Relaxed surfaces of MnO (P63/mmc)

Miller indices refer to the conventional cell with roughly a = 3.1 Å, c = 5.3 Å. A slab's termination, or an adsorbate's site, needn't be the most stable one. Unless it was free, the lattice is the bulk crystal's, which may come from another functional.

A (10-10) slab (12 Mn and 12 O atoms), relaxed in r2SCAN+U:
24
Lattice="3.0806 0 0 0 5.3642 0 0 0 29.3982" pbc="T T F"
O 0 4.023 7.434
Mn 1.54 2.745 8.024
Mn 1.54 5.302 8.026
O 0 1.341 8.76
O 1.54 4.023 9.909
Mn 0 2.686 10.693
Mn 0 5.358 10.694
O 1.54 1.34 11.542
O 0 4.023 12.509
Mn 1.54 2.684 13.364
Mn 1.54 5.362 13.365
O 0 1.341 14.232
O 1.54 4.023 15.166
Mn 0 0.002 16.033
Mn 0 2.681 16.034
O 1.54 1.342 16.889
O 0 4.024 17.856
Mn 1.54 0.006 18.704
Mn 1.54 2.679 18.705
O 0 1.342 19.489
O 1.54 4.023 20.638
Mn 0 0.063 21.373
Mn 0 2.619 21.374
O 1.54 1.341 21.964

A (10-11) slab (24 Mn and 24 O atoms), relaxed in r2SCAN+U:
48
Lattice="6.1613 0 0 1.5403 5.991 0 0 0 28.6127" pbc="T T F"
Mn 1.701 5.986 7.509
O 1.471 4.171 8.182
O 1.509 1.157 8.33
Mn 3.202 2.268 8.25
O 4.524 3.832 8.309
Mn 6.191 2.616 8.412
O 4.754 0.894 8.47
Mn 5.938 4.974 9.381
Mn 3.044 4.605 9.602
O 3.065 2.723 10.568
O 6.168 2.81 10.577
Mn 1.551 1.186 10.678
Mn 4.677 1.231 10.754
O 1.564 5.623 10.888
O 4.592 5.63 10.88
Mn 1.491 3.606 11.901
Mn 4.632 3.617 11.936
O 1.539 1.609 12.933
O 4.628 1.616 12.927
Mn 0.019 0.017 13.103
Mn 3.079 0.038 13.116
O 3.083 4.423 13.291
O 6.155 4.436 13.302
Mn 3.072 2.444 14.292
Mn 6.17 2.409 14.321
O 3.087 0.418 15.311
O 6.159 0.43 15.321
Mn 3.062 4.836 15.509
Mn 6.163 4.816 15.496
O 1.541 3.244 15.679
O 4.614 3.237 15.685
Mn 1.59 1.247 16.712
Mn 4.61 1.237 16.676
O 3.057 5.222 17.724
O 6.191 5.214 17.732
Mn 4.565 3.623 17.859
Mn 1.529 3.668 17.935
O 3.074 2.044 18.035
O 6.177 2.131 18.045
Mn 6.198 0.248 19.011
Mn 4.844 5.871 19.231
O 4.488 3.96 20.142
Mn 3.051 2.238 20.201
O 4.718 1.022 20.304
O 1.571 3.697 20.283
O 1.61 0.683 20.431
Mn 6.04 2.586 20.362
Mn 2.92 4.858 21.103

A (11-24) slab (22 Mn and 22 O atoms), relaxed in r2SCAN+U:
44
Lattice="5.3358 0 0 0 8.1692 0 0 0 24.3943" pbc="T T F"
Mn 5.28 1.923 7.245
O 0.645 3.995 7.227
Mn 0.056 6.008 7.245
O 4.69 8.08 7.227
Mn 2.838 0.391 8.082
Mn 2.498 4.476 8.082
O 3.523 2.616 8.172
O 1.813 6.701 8.172
O 0.914 1.523 9.127
O 4.421 5.608 9.127
Mn 5.221 3.605 9.217
Mn 0.115 7.69 9.217
Mn 2.618 2.304 10.137
Mn 2.717 6.389 10.137
O 3.569 0.309 10.164
O 1.767 4.394 10.164
Mn 5.31 1.221 11.195
O 4.431 3.255 11.203
Mn 0.026 5.306 11.195
O 0.905 7.339 11.203
Mn 2.668 0.037 12.197
O 1.757 2.079 12.197
Mn 2.668 4.122 12.197
O 3.579 6.164 12.197
O 4.431 0.904 13.191
Mn 5.31 2.937 13.199
O 0.905 4.989 13.191
Mn 0.026 7.022 13.199
O 3.569 3.85 14.231
O 1.767 7.934 14.231
Mn 2.618 1.855 14.257
Mn 2.717 5.939 14.257
Mn 5.221 0.553 15.177
Mn 0.115 4.638 15.177
O 0.914 2.636 15.267
O 4.421 6.72 15.267
O 3.523 1.542 16.222
O 1.813 5.627 16.222
Mn 2.838 3.767 16.312
Mn 2.498 7.852 16.312
Mn 5.279 2.235 17.149
Mn 0.056 6.32 17.149
O 0.645 0.163 17.167
O 4.69 4.248 17.167

A (20-23) slab (40 Mn and 40 O atoms), relaxed in r2SCAN+U with the first 30 atoms held:
80
Lattice="6.1613 0 0 1.5403 13.385 0 0 0 24.972" pbc="T T F"
O 1.54 12.333 10.793
O 4.621 12.333 10.793
Mn 1.54 0.554 10.882
Mn 4.621 0.554 10.882
O 3.081 2.161 10.971
O 6.161 2.161 10.971
Mn 1.54 10.194 11.417
Mn 4.621 10.194 11.417
O 1.54 4.843 11.862
O 4.621 4.843 11.862
Mn 3.081 6.449 11.951
Mn 6.161 6.449 11.951
O 1.54 8.056 12.04
O 4.621 8.056 12.04
Mn 1.54 2.704 12.486
Mn 4.621 2.704 12.486
O 3.081 10.737 12.931
O 6.161 10.737 12.931
Mn 1.54 12.344 13.021
Mn 4.621 12.344 13.021
O 1.54 0.566 13.11
O 4.621 0.566 13.11
Mn 3.081 8.599 13.555
Mn 6.161 8.599 13.555
O 3.081 3.247 14.001
O 6.161 3.247 14.001
Mn 1.54 4.854 14.09
Mn 4.621 4.854 14.09
O 3.081 6.461 14.179
O 6.161 6.461 14.179
Mn 6.048 9.246 7.645
Mn 1.623 13.293 7.602
O 4.552 7.795 7.747
Mn 3.082 9.358 7.675
O 1.501 8.004 7.751
O 4.667 10.736 7.88
O 1.651 11.342 7.877
Mn 4.566 5.883 8.296
Mn 1.494 5.994 8.295
O 4.765 0.847 8.58
O 1.524 0.902 8.576
Mn 3.156 2.138 8.652
Mn 6.206 2.407 8.762
O 4.555 3.892 8.79
O 1.469 4 8.796
Mn 3.244 11.611 9.235
Mn 6.147 11.572 9.187
O 3.037 6.391 9.757
O 6.127 6.409 9.752
Mn 4.596 8.03 9.879
Mn 1.526 8.068 9.896
O 3.068 9.598 9.982
O 6.169 9.589 9.994
Mn 3.027 4.265 10.331
Mn 6.133 4.342 10.415
Mn 3.134 1.144 14.641
Mn 6.19 1.066 14.557
O 1.533 9.204 14.978
O 4.634 9.196 14.99
Mn 6.175 10.725 15.076
Mn 3.106 10.763 15.093
O 1.574 12.384 15.22
O 4.665 12.402 15.215
Mn 4.457 7.182 15.737
Mn 1.554 7.222 15.785
O 4.693 1.408 16.176
O 1.606 1.516 16.182
Mn 6.117 3.002 16.21
Mn 3.005 3.27 16.32
O 4.637 4.506 16.396
O 1.396 4.561 16.392
Mn 6.208 12.799 16.677
Mn 3.136 12.911 16.676
O 6.051 7.451 17.095
O 3.035 8.057 17.092
O 6.201 10.789 17.221
O 3.15 10.999 17.225
Mn 4.62 9.436 17.297
Mn 1.654 9.547 17.327
Mn 6.079 5.501 17.37

A (20-21) slab (32 Mn and 32 O atoms), relaxed in r2SCAN+U:
64
Lattice="6.1613 0 0 1.5403 11.0551 0 0 0 24.6362" pbc="T T F"
O 4.617 3.944 7.512
O 1.56 3.952 7.52
Mn 1.55 10.984 7.494
Mn 3.089 2.422 7.773
Mn 6.168 2.643 7.815
O 1.472 1.088 8.249
O 4.702 1.085 8.252
Mn 3.088 5.009 8.387
Mn 6.17 5.112 8.385
O 1.542 9.335 8.571
O 4.618 9.169 8.778
Mn 3.091 7.82 9.075
Mn 6.156 7.855 9.096
O 1.529 6.385 9.345
O 4.615 6.262 9.434
Mn 3.178 10.39 9.711
Mn 6.05 10.42 9.694
O 3.079 3.411 9.966
O 6.173 3.464 9.964
Mn 1.53 1.942 10.377
Mn 4.642 1.959 10.397
O 6.163 0.444 10.9
O 3.08 0.464 10.897
Mn 1.542 4.54 11.033
Mn 4.623 4.568 10.999
O 3.059 8.644 11.169
O 6.177 8.653 11.169
Mn 1.538 7.167 11.679
Mn 4.617 7.174 11.652
O 3.074 5.665 12.112
O 6.162 5.676 12.119
Mn 1.537 9.792 12.258
Mn 4.625 9.743 12.378
O 1.547 2.814 12.524
O 4.62 2.804 12.517
Mn 3.083 1.313 12.957
Mn 6.166 1.306 12.984
O 3.102 10.89 13.468
O 6.145 10.882 13.467
Mn 3.079 3.939 13.603
Mn 6.16 3.911 13.637
O 1.541 8.016 13.74
O 4.62 8.035 13.736
Mn 6.141 6.52 14.24
Mn 3.091 6.537 14.259
O 4.609 5.016 14.673
O 1.542 5.069 14.67
Mn 2.983 9.144 14.925
Mn 6.273 9.115 14.942
O 6.168 2.218 15.202
O 3.092 2.094 15.292
Mn 4.627 0.625 15.541
Mn 1.53 0.659 15.561
O 1.544 10.366 15.859
O 4.62 10.2 16.065
Mn 1.533 3.471 16.249
Mn 4.613 3.368 16.251
O 3.149 7.392 16.387
O 6.081 7.394 16.384
Mn 4.614 5.837 16.821
Mn 1.532 6.058 16.863
O 3.061 4.528 17.117
O 6.165 4.535 17.124
Mn 4.611 8.551 17.142

A (10-12) slab (12 Mn and 12 O atoms), relaxed in r2SCAN+U:
24
Lattice="3.0806 0 0 0 7.5661 0 0 0 24.368" pbc="T T F"
O 1.54 0.307 7.317
Mn 0 1.723 7.41
Mn 1.54 5.741 7.552
O 1.54 3.604 7.713
O 0 5.973 9.006
Mn 0 3.743 9.244
Mn 1.54 0.07 9.426
O 0 1.631 9.68
O 1.54 4.127 10.921
Mn 0 5.637 11.196
Mn 1.54 1.987 11.277
O 1.54 7.267 11.538
O 0 2.261 12.83
Mn 0 7.541 13.091
Mn 1.54 3.891 13.172
O 0 5.401 13.447
O 1.54 0.331 14.688
Mn 0 1.892 14.942
Mn 1.54 5.784 15.124
O 1.54 3.555 15.362
O 0 5.924 16.655
Mn 0 3.787 16.816
Mn 1.54 0.238 16.958
O 0 1.655 17.051
